Relaxed structures: P-6m2 MoP(10-11) on Cmcm Hf3AlN(010)

2 cells of MoP(10-11) on 1 of Hf3AlN(010), with [1-210] along [100]; the film is strained by +4.3% and +2.0% in the plane and −1.4% along its normal. The learned potential PET-MAD placed the film on the substrate, for up to three pairs of terminations. DFT then relaxed up to 6 Å on each side of the interface, with the rest of the substrate held and the rest of the film rigid, and the same atoms of each slab alone.

The interface (6 Al, 18 Hf, 12 Mo, 6 N and 12 P atoms), relaxed in r2SCAN+rVV10:
54
Lattice="3.2948 0 0 0 8.834 0 0 0 43.2" pbc="T T F"
Al 3.294 6.622 7.497
Al 1.644 2.212 7.743
Hf 1.645 4.839 9.021
Hf 1.644 8.41 9.017
Hf 3.293 2.208 10.02
N 3.291 4.433 10.455
N 3.293 8.813 10.45
Hf 0.001 6.625 10.991
Hf 1.646 0.361 11.931
Hf 1.646 4.058 11.932
Al 0 2.208 13.347
Al 1.647 6.625 13.277
Hf 0 4.789 14.688
Hf 0 8.462 14.688
Hf 1.647 2.208 15.651
N 1.647 0 16.143
N 1.647 4.417 16.143
Hf 1.647 6.625 16.636
Hf 0 0.372 17.599
Hf 0 4.045 17.599
Al 0 6.601 18.916
Al 1.647 2.211 18.994
Hf 1.647 8.41 20.313
Hf 1.647 4.817 20.399
Hf 0 2.246 21.266
N 0 8.785 21.768
N 0 4.442 21.858
Hf 0 6.606 22.493
Hf 1.647 0.478 23.108
Hf 1.648 3.934 23.344
Mo 1.648 6.78 25.026
Mo 0.001 2.264 25.129
P 0 4.968 25.188
P 1.648 0.44 25.555
Mo 1.648 4.188 27.034
Mo 0.001 8.586 27.177
P 1.648 6.673 27.44
P 0.001 2.352 27.487
Mo 1.648 1.72 29.189
Mo 0.001 6.112 29.173
P 1.648 4.251 29.483
P 0.001 8.66 29.544
Mo 0.001 3.646 31.236
Mo 1.648 8.063 31.236
P 1.648 1.764 31.595
P 0.001 6.181 31.595
Mo 0.002 1.142 33.296
Mo 1.649 5.559 33.296
P 0.001 3.639 33.653
P 1.648 8.056 33.653
Mo 1.649 2.992 35.257
Mo 0.002 7.409 35.257
P 0.001 1.154 35.741
P 1.648 5.571 35.741

The slab of Cmcm Hf3AlN(010) alone (6 Al, 18 Hf and 6 N atoms), relaxed in r2SCAN+rVV10:
30
Lattice="3.2948 0 0 0 8.834 0 0 0 28.8" pbc="T T F"
Al 3.294 6.622 6.56
Al 1.644 2.212 6.806
Hf 1.645 4.839 8.085
Hf 1.644 8.41 8.081
Hf 3.293 2.208 9.083
N 3.291 4.433 9.518
N 3.293 8.813 9.514
Hf 0.001 6.625 10.054
Hf 1.646 0.361 10.994
Hf 1.646 4.058 10.995
Al 1.647 6.625 12.34
Al 0 2.208 12.411
Hf 0 4.789 13.751
Hf 0 8.462 13.751
Hf 1.647 2.208 14.714
N 1.647 0 15.207
N 1.647 4.417 15.207
Hf 1.647 6.625 15.7
Hf 0 0.372 16.663
Hf 0 4.045 16.663
Al 1.647 2.209 18.027
Al 0 6.626 18.006
Hf 1.647 4.816 19.42
Hf 1.647 8.436 19.421
Hf 0 2.209 20.284
N 0 0.024 20.897
N 0 4.394 20.896
Hf 0 6.625 21.409
Hf 1.647 0.529 22.216
Hf 1.647 3.89 22.217

The strained slab of P-6m2 MoP(10-11) alone (12 Mo and 12 P atoms), relaxed in r2SCAN+rVV10:
24
Lattice="3.2948 0 0 0 8.834 0 0 0 24" pbc="T T F"
P 1.649 0.391 6.749
Mo 0.002 2.255 6.718
P 0.002 4.808 6.749
Mo 1.649 6.672 6.718
Mo 1.649 4.141 8.609
Mo 0.002 8.559 8.609
P 0.002 2.266 8.996
P 1.649 6.683 8.996
Mo 1.649 1.657 10.697
Mo 0.002 6.074 10.697
P 1.649 4.196 11.017
P 0.002 8.613 11.017
Mo 0.002 3.584 12.748
Mo 1.649 8.001 12.748
P 1.65 1.701 13.106
P 0.002 6.118 13.106
Mo 0.003 1.08 14.808
Mo 1.651 5.497 14.808
P 0.003 3.577 15.165
P 1.65 7.994 15.165
Mo 1.651 2.93 16.769
Mo 0.003 7.347 16.769
P 0.002 1.092 17.253
P 1.649 5.509 17.253

The interface (6 Al, 18 Hf, 12 Mo, 6 N and 12 P atoms), relaxed in r2SCAN+rVV10:
54
Lattice="3.2948 0 0 0 8.834 0 0 0 40.96" pbc="T T F"
Hf 0.001 4.98 6.712
Hf 0.001 8.271 6.715
Hf 1.648 2.208 7.527
N 1.647 4.468 8.077
N 1.648 8.783 8.08
Hf 1.651 6.625 8.712
Hf 0.002 0.398 9.527
Hf 0.001 4.018 9.522
Al 1.65 2.21 10.961
Al 0.004 6.624 10.959
Hf 1.647 4.789 12.297
Hf 1.647 8.462 12.297
Hf 0 2.208 13.26
N 0 0 13.753
N 0 4.417 13.753
Hf 0 6.625 14.245
Hf 1.647 0.372 15.208
Hf 1.647 4.045 15.208
Al 1.647 6.625 16.549
Al 0 2.208 16.619
Hf 3.294 8.473 17.917
Hf 3.294 4.772 17.985
Hf 1.647 2.228 18.954
N 1.647 8.821 19.37
N 1.647 4.398 19.465
Hf 1.647 6.603 19.829
Hf 3.294 0.367 20.776
Hf 3.294 4.105 20.962
Al 3.293 6.758 22.217
Al 1.646 2.155 22.289
Mo 1.645 4.96 23.537
Mo 3.293 0.547 23.674
P 3.293 3.16 23.906
P 1.645 7.533 23.966
Mo 1.645 2.455 25.622
Mo 3.293 6.87 25.66
P 1.645 4.967 25.985
P 3.293 0.552 26.053
Mo 3.293 4.395 27.706
Mo 1.645 8.816 27.734
P 1.645 2.531 28.049
P 3.293 6.93 28.068
Mo 3.293 1.929 29.781
Mo 1.645 6.346 29.781
P 1.645 0.046 30.139
P 3.293 4.463 30.139
Mo 1.646 3.842 31.841
Mo 3.294 8.259 31.841
P 3.293 1.922 32.198
P 1.646 6.339 32.198
Mo 1.646 1.274 33.802
Mo 3.294 5.691 33.802
P 1.645 3.854 34.286
P 3.292 8.271 34.286

The slab of Cmcm Hf3AlN(010) alone (6 Al, 18 Hf and 6 N atoms), relaxed in r2SCAN+rVV10:
30
Lattice="3.2948 0 0 0 8.834 0 0 0 28.8" pbc="T T F"
Hf 0.001 4.98 6.558
Hf 0.001 8.271 6.561
Hf 1.648 2.208 7.372
N 1.647 4.468 7.923
N 1.648 8.783 7.926
Hf 1.651 6.625 8.557
Hf 0.002 0.398 9.372
Hf 0.001 4.018 9.367
Al 1.65 2.21 10.807
Al 0.004 6.624 10.804
Hf 1.647 4.789 12.143
Hf 1.647 8.462 12.143
Hf 0 2.208 13.106
N 0 0 13.598
N 0 4.417 13.598
Hf 0 6.625 14.091
Hf 1.647 0.372 15.054
Hf 1.647 4.045 15.054
Al 1.647 6.625 16.394
Al 0 2.208 16.465
Hf 0 4.786 17.811
Hf 0 8.465 17.811
Hf 1.647 2.209 18.766
N 1.647 0 19.287
N 1.647 4.417 19.287
Hf 1.647 6.626 19.71
Hf 0 0.413 20.725
Hf 0 4.004 20.725
Al 0 6.626 21.925
Al 1.647 2.209 22.17

The interface (6 Al, 18 Hf, 12 Mo, 6 N and 12 P atoms), relaxed in r2SCAN+rVV10:
54
Lattice="3.2948 0 0 0 8.834 0 0 0 43.2" pbc="T T F"
Al 0.001 6.626 7.215
Hf 1.644 4.839 8.752
Hf 1.645 8.414 8.752
Hf 3.291 2.208 9.741
N 3.292 4.44 10.198
N 3.293 8.807 10.201
Hf 0.001 6.624 10.712
Hf 1.647 4.05 11.648
Hf 1.646 0.366 11.651
Al 1.647 6.625 13.003
Al 0 2.208 13.074
Hf 0 4.789 14.414
Hf 0 8.462 14.414
Hf 1.647 2.208 15.377
N 1.647 0 15.87
N 1.647 4.417 15.87
Hf 1.647 6.625 16.362
Hf 0 0.372 17.325
Hf 0 4.045 17.325
Al 1.647 2.197 18.75
Al 0 6.639 18.664
Hf 1.647 4.753 20.057
Hf 1.648 8.473 20.12
Hf 0 2.171 21.033
N 0 4.476 21.467
N 0 8.784 21.588
Hf 0 6.632 21.973
Hf 1.648 4.36 23.049
Hf 1.648 0.101 23.242
Al 0.001 2.285 23.758
Mo 0.002 6.694 25.128
P 0.002 0.429 25.497
Mo 1.649 2.284 25.612
P 1.649 4.829 25.585
Mo 1.65 8.52 27.307
Mo 0.002 4.207 27.392
P 0.002 6.697 27.614
P 1.65 2.278 27.881
Mo 1.65 6.096 29.417
Mo 0.002 1.668 29.489
P 1.65 8.584 29.746
P 0.002 4.249 29.799
Mo 1.65 3.615 31.504
Mo 0.002 8.032 31.504
P 0.003 1.733 31.862
P 1.65 6.15 31.862
Mo 1.651 1.111 33.564
Mo 0.004 5.528 33.564
P 1.65 3.609 33.921
P 0.003 8.026 33.921
Mo 0.004 2.961 35.525
Mo 1.651 7.378 35.525
P 1.65 1.123 36.009
P 0.002 5.54 36.009

The slab of Cmcm Hf3AlN(010) alone (6 Al, 18 Hf and 6 N atoms), relaxed in r2SCAN+rVV10:
30
Lattice="3.2948 0 0 0 8.834 0 0 0 30.72" pbc="T T F"
Al 0.001 6.626 6.703
Hf 1.644 4.839 8.241
Hf 1.645 8.414 8.241
Hf 3.291 2.208 9.229
N 3.292 4.44 9.686
N 3.293 8.807 9.689
Hf 0.001 6.624 10.2
Hf 1.646 0.366 11.139
Hf 1.647 4.05 11.136
Al 1.647 6.625 12.491
Al 0 2.208 12.562
Hf 0 4.789 13.902
Hf 0 8.462 13.902
Hf 1.647 2.208 14.865
N 1.647 0 15.358
N 1.647 4.417 15.358
Hf 1.647 6.625 15.85
Hf 0 0.372 16.814
Hf 0 4.045 16.814
Al 1.647 2.209 18.213
Al 0 6.626 18.167
Hf 1.647 4.784 19.54
Hf 1.647 8.467 19.54
Hf 0 2.208 20.527
N 0 4.423 21.038
N 0 8.827 21.039
Hf 0 6.625 21.422
Hf 1.647 0.402 22.453
Hf 1.647 4.016 22.452
Al 0 2.209 23.924
